Relaxed structures: amorphous Co39Ni29Nb20W12

A learned potential made each cell by melting and quenching, and DFT then relaxed it at 0 K.

A cell of the glass, with its volume free (Co38Nb20Ni29W12), relaxed in r2SCAN:
99
Lattice="10.815 0 0 0 10.815 0 0 0 10.815" pbc="T T T"
Ni 4.432 4.333 0.015
Nb 1.622 10.795 0.029
Nb 9.07 10.727 0.074
Co 2.565 2.725 0.25
Ni 4.775 6.91 0.217
Ni 7.297 8.818 0.27
Nb 4.4 9.362 0.326
Ni 9.048 6.394 0.369
Ni 0.01 2.194 0.684
Co 2.066 7.977 0.725
Co 6.547 0.248 0.899
Co 6.057 2.925 1.145
Co 0.489 6.096 1.22
W 10.408 8.511 1.168
W 2.901 5.578 1.359
Co 9.897 4.342 1.748
W 4.298 0.851 1.818
Nb 8.353 2.052 1.959
Co 7.717 4.797 2.045
W 7.144 7.316 2.044
Ni 10.503 0.153 2.097
Co 1.325 3.937 2.111
W 1.798 1.546 2.308
Co 3.853 3.302 2.344
Ni 8.255 9.818 2.335
Ni 5.294 5.498 2.367
Ni 3.91 7.638 2.394
Co 5.861 9.455 2.528
W 2.009 9.744 2.547
Ni 9.451 6.645 2.817
Ni 10.441 2.469 3.204
Nb 1.325 7.193 3.236
Co 6.466 0.902 3.3
Co 10.381 9.086 3.624
Nb 6.128 3.452 3.796
Ni 8.902 4.216 4.014
W 2.967 5.06 4.033
Co 3.957 9.362 4.018
Ni 0.322 4.923 4.058
Co 7.373 6.036 4.144
Co 5.616 7.565 4.052
Nb 9.11 0.36 4.279
Co 0.754 0.493 4.29
Ni 1.785 2.865 4.336
W 3.672 0.931 4.351
Nb 7.97 8.425 4.653
Ni 6.071 9.98 4.919
Co 8.026 2.398 5.017
Co 5.176 5.391 4.969
Ni 3.507 7.299 5.022
Co 10.204 7.196 5.079
Co 3.959 3.215 5.229
Nb 1.612 9.25 5.315
Co 10.477 2.728 5.506
Co 5.821 1.558 5.598
Co 1.445 6.234 5.726
Ni 7.411 4.666 5.96
Co 2.013 1.087 6.137
Ni 7.74 0.306 6.234
W 9.901 5.027 6.328
Ni 9.45 9.271 6.536
Nb 5.83 6.949 6.662
Nb 4.367 9.943 6.663
W 1.805 3.466 6.767
Ni 3.48 5.402 6.774
Co 8.409 6.966 6.829
Nb 10.457 0.735 7.008
W 5.418 3.766 7.04
Ni 2.775 7.736 7.188
Ni 6.932 9.108 7.215
Co 3.898 1.738 7.288
Nb 8.202 2.692 7.545
Nb 0.293 7.689 7.49
Co 1.769 10.167 7.65
Co 6.133 1.113 7.945
Co 10.533 3.471 8.05
Co 1.185 5.467 7.975
Co 7.496 5.281 8.261
Ni 8.424 10.708 8.425
Co 5.087 5.636 8.7
Ni 4.491 8.291 8.693
W 1.712 1.747 8.835
Ni 3.358 3.792 8.778
Co 9.643 5.648 8.83
Co 3.687 10.592 8.92
Nb 8.751 8.203 9.108
Ni 6.516 7.477 9.227
Co 10.674 9.751 9.157
Ni 10.02 1.512 9.33
Co 6.177 3.444 9.304
Co 2.153 8.769 9.388
Ni 6.15 10.091 9.383
Nb 2.846 6.359 9.454
Ni 0.306 7.208 9.95
Co 7.394 1.544 9.951
Nb 4.586 1.633 10.022
Nb 0.791 4.33 10.216
Nb 8.79 3.597 10.358
Nb 6.685 5.457 10.736

A cell of the glass, with its volume free (Co40Nb20Ni29W12), relaxed in r2SCAN:
101
Lattice="10.8646 0 0 0 10.8646 0 0 0 10.8646" pbc="T T T"
Nb 9.33 8.348 0.018
Ni 7.338 1.799 0.334
Co 6.041 5.557 0.334
Co 2.436 7.571 0.491
Co 3.092 3 0.635
Nb 8.785 5.534 0.635
Nb 6.625 10.193 0.563
Ni 7.124 7.618 0.907
Ni 4.287 9.689 1.129
W 9.098 0.199 1.241
Nb 0.579 3.573 1.301
Ni 1.735 9.748 1.309
Co 0.39 1.021 1.731
Co 9.104 2.904 1.666
Co 7.022 3.861 1.712
Ni 2.347 5.387 1.71
Co 0.163 6.55 1.663
Co 2.947 0.917 1.797
W 4.404 7.041 1.787
Ni 4.649 4.505 2.033
Nb 5.311 1.979 2.176
Co 10.527 8.972 2.182
Ni 8.798 7.329 2.741
Ni 5.955 8.58 2.72
Ni 2.099 7.639 2.807
Ni 8.117 9.557 2.848
Ni 2.869 3.18 2.93
Co 9.485 4.979 2.941
Ni 7.88 1.385 3.076
W 6.533 6.034 3.056
Ni 5.877 10.744 3.334
Nb 3.506 9.747 3.442
Co 0.905 4.742 3.52
Co 1.528 1.184 3.726
Co 10.309 2.628 3.671
Co 1.139 9.594 3.832
Nb 10.045 0.102 4.126
Nb 3.375 5.607 4.085
Co 3.888 1.281 4.179
W 7.618 3.841 4.182
Nb 0.123 6.978 4.242
Co 5.027 3.698 4.388
Co 4.589 7.647 4.552
Ni 6.237 1.674 4.825
Co 8.397 6.173 4.883
Co 6.772 8.192 4.936
Co 7.629 10.608 4.967
Nb 1.933 3.129 5.212
Ni 10.081 4.368 5.283
Ni 2.373 8.124 5.277
W 9.077 8.628 5.454
W 6.015 5.767 5.725
W 2.305 0.031 5.817
W 8.654 2.138 5.772
Ni 1.49 5.54 5.847
Co 0.196 1.686 6.037
Nb 5.176 10.098 5.959
Co 0.395 9.229 6.063
Co 3.92 4.365 6.43
Nb 4.357 1.956 6.523
Ni 6.453 3.355 6.592
Ni 10.045 6.477 6.578
Co 3.686 6.657 6.661
Ni 9.406 10.841 6.796
Co 6.92 0.868 7.034
Co 7.747 7.125 7.148
Ni 7.394 9.458 7.148
W 8.33 4.787 7.391
Ni 3.344 9.063 7.439
W 0.1 4.136 7.537
Nb 1.214 7.367 7.506
Co 5.531 7.825 7.5
Ni 1.965 2.216 7.631
Ni 9.701 8.718 8.049
Co 2.445 4.924 8.116
Nb 0.897 10.475 8.082
Co 3.561 0.48 8.293
Co 8.437 2.445 8.266
Co 10.592 1.74 8.428
Nb 5.42 5.138 8.457
Ni 5.548 10.123 8.776
Ni 9.745 6.497 8.932
Nb 6.02 1.877 9.001
Ni 3.694 2.984 9.048
Co 3.095 7.152 9.005
Nb 8.468 10.84 9.189
Co 7.408 8.593 9.339
Co 7.435 6.34 9.452
Co 9.766 4.05 9.63
Co 1.329 3.481 9.68
Ni 0.774 8.329 9.753
Ni 7.408 3.958 9.852
W 2.988 9.562 9.904
Nb 5.163 7.778 10.128
Nb 0.843 5.84 10.155
Nb 1.85 1.21 10.302
W 3.617 5.198 10.501
Co 10.796 10.438 10.453
Co 4.404 0.9 10.614
Co 9.948 1.97 10.594
Co 5.332 3.325 10.836

A cell of the glass, with its volume free (Co38Nb20Ni29W12), relaxed in r2SCAN:
99
Lattice="10.8253 0 0 0 10.8253 0 0 0 10.8253" pbc="T T T"
W 9.645 0.654 0.225
Ni 5.267 2.239 0.469
Nb 9.429 6.536 0.462
Ni 3.197 0.962 0.568
Co 3.03 3.843 0.6
Co 6.789 6.987 0.897
W 9.362 3.605 0.951
Ni 4.136 6.836 1.042
Co 7.257 0.866 1.059
Nb 0.999 2.056 1.147
Nb 5.435 4.641 1.144
Ni 1.405 10.156 1.384
Nb 3.721 9.355 1.512
Nb 1.591 6.817 1.56
Co 6.36 9.377 1.598
Co 10.301 8.64 1.989
Co 8.722 10.268 2.18
Ni 5.004 0.579 2.274
Co 7.709 5.14 2.284
Co 4.017 2.835 2.398
Co 9.37 1.735 2.516
Co 1.074 4.29 2.497
Nb 6.93 2.708 2.808
Co 3.272 5.142 2.78
Ni 10.192 6.138 2.77
Nb 8.065 7.957 2.852
Ni 2.518 1.157 2.979
Nb 5.635 6.634 3.335
Nb 0.198 0.154 3.434
Ni 1.357 8.649 3.361
Co 3.359 7.431 3.457
W 9.506 4.014 3.671
Co 5.389 9.065 3.655
Nb 7.021 0.051 3.817
Ni 5.373 4.227 3.98
Co 0.424 2.49 4.257
Nb 3.213 10.043 4.311
Ni 4.557 1.62 4.42
Ni 8.277 6.1 4.472
Nb 2.805 3.371 4.64
Ni 9.211 9.921 4.63
Nb 10.392 7.546 4.793
Ni 8.834 1.843 4.894
Ni 0.892 5.142 5.032
Co 3.657 5.715 5.239
Co 1.98 0.98 5.421
Ni 7.539 3.987 5.383
Co 2.132 7.712 5.491
Co 7.205 8.519 5.455
Ni 6.561 1.92 5.559
Ni 0.814 9.694 5.579
Ni 6.176 5.961 5.695
Co 5.416 10.612 5.85
Nb 4.672 8.084 5.901
Ni 5.116 3.672 6.29
W 10.425 0.901 6.429
W 9.836 4.087 6.41
W 7.824 0.008 6.672
Ni 1.135 2.859 6.664
Ni 9.599 8.981 6.742
Ni 3.115 9.961 6.819
W 3.798 1.596 6.885
Nb 8.344 6.7 6.916
Co 0.006 6.592 7.112
Co 2.975 4.059 7.278
Co 2.259 6.313 7.262
Co 8.381 2.397 7.466
Co 4.541 5.714 7.475
Co 6.002 7.395 7.787
Ni 1.609 0.75 7.882
Co 6.092 1.782 7.863
W 6.868 4.638 7.93
Nb 1.104 8.948 8.056
Co 5.421 10.072 8.099
Co 3.528 8.006 8.221
Co 7.595 8.948 8.172
Co 0.965 4.591 8.252
Co 9.895 10.567 8.638
W 9.385 4.854 8.889
Co 9.664 7.941 8.889
W 10.524 2.346 9.108
W 4.712 3.596 9.085
Ni 7.611 0.331 9.198
Co 4.199 1.258 9.258
Ni 2.2 2.696 9.408
Ni 7.655 6.833 9.425
Ni 3.245 10.063 9.469
Ni 0.646 6.695 9.592
Nb 3.062 5.821 9.707
Co 5.534 5.83 9.792
Nb 7.42 2.597 9.963
Co 1.099 0.28 10.07
Nb 5.269 8.302 10.062
Co 2.417 8.189 10.46
Co 0.093 8.942 10.584
Ni 5.525 10.72 10.594
W 0.728 4.503 10.722
Co 7.548 4.887 10.676
Nb 8.146 9.157 10.665

A cell of the glass, with its volume free (Co40Nb20Ni29W12), relaxed in r2SCAN:
101
Lattice="10.8762 0 0 0 10.8762 0 0 0 10.8762" pbc="T T T"
Co 4.888 7.654 0.052
Ni 8.762 10.194 0.141
Co 4.655 9.927 0.203
Co 7.043 8.64 0.343
W 0.256 0.157 0.527
Ni 5.469 5.535 0.593
Ni 1.46 4.218 0.719
Nb 2.789 6.298 0.725
Ni 1.204 8.577 0.665
Ni 2.255 2.041 0.86
W 6.627 0.358 0.978
W 6.224 3.255 1.151
W 8.669 2.12 1.257
Co 0.126 6.318 1.257
Ni 2.729 10.686 1.377
Nb 8.055 5.531 1.476
Nb 9.484 8.316 1.799
Co 3.301 8.591 1.853
Ni 4.478 1.564 1.964
Co 3.898 4.177 2.01
W 5.583 7.759 2.342
Co 0.397 1.625 2.409
Nb 10.45 3.972 2.449
Ni 9.279 0.019 2.469
Ni 0.801 9.864 2.669
Ni 7.418 9.504 2.797
Ni 5.066 10.269 2.822
Co 1.731 5.142 2.99
Co 5.815 5.306 2.981
Co 2.431 2.865 3.128
Co 3.64 6.45 3.081
Ni 6.977 1.323 3.156
Co 7.844 3.779 3.227
Nb 1.213 7.564 3.22
Ni 7.636 7.079 3.527
Ni 9.952 6.144 3.598
Nb 2.798 0.465 3.771
Ni 9.252 2.089 3.884
Nb 5.262 2.979 4.017
Ni 3.707 8.717 4.218
W 10.769 0.23 4.451
W 9.501 8.693 4.451
Co 0.738 2.585 4.642
Ni 3.505 4.607 4.652
W 6.122 8.827 4.801
W 8.035 0.022 5.022
Ni 5.532 0.622 5.003
Co 6.979 5.009 5
Ni 5.059 6.576 5.036
Ni 1.07 5.01 5.193
Co 2.544 7.003 5.234
Co 1.427 9.205 5.296
Ni 7.348 2.441 5.458
Nb 9.52 4.224 5.622
Ni 8.557 6.585 5.649
Co 0.096 7.096 5.678
Co 3.559 2.27 5.818
W 3.704 10.441 6.127
Ni 1.49 0.763 6.177
W 9.815 1.667 6.482
Ni 5.519 4.098 6.538
Co 8.018 8.765 6.487
Nb 10.321 9.911 6.913
Nb 1.39 3.178 6.989
Nb 3.294 5.554 6.981
Ni 4.046 8.1 7.006
Ni 5.981 9.814 7.021
Nb 6.389 6.779 7.141
Nb 5.604 1.602 7.392
Ni 7.852 0.251 7.486
Co 1.464 7.591 7.483
Co 0.357 5.399 7.632
Co 7.854 2.825 7.747
Co 8.245 5.052 7.789
Co 1.936 9.864 7.75
Nb 9.577 7.153 7.886
Co 2.979 1.242 7.997
Co 3.797 3.456 8.212
Co 10.16 3.302 8.394
Co 0.598 0.986 8.528
Co 4.296 10.291 8.6
Co 8.135 8.999 8.844
Co 5.714 8.367 8.959
Ni 4.531 6.052 9.145
W 5.976 3.986 9.215
Co 2.159 5.115 9.176
Nb 9.144 1.129 9.363
Co 1.847 2.801 9.535
Nb 2.998 8.314 9.484
Nb 10.829 9.312 9.454
Ni 6.494 10.518 9.479
Nb 7.281 6.446 9.826
Co 0.845 6.931 9.774
Co 6.843 1.878 9.86
Co 2.268 10.795 9.95
Nb 10.215 5.056 10.149
Nb 4.374 1.53 10.241
Co 8.236 3.786 10.154
Co 9.364 7.455 10.5
Co 3.782 3.973 10.584
Co 10.757 2.548 10.796
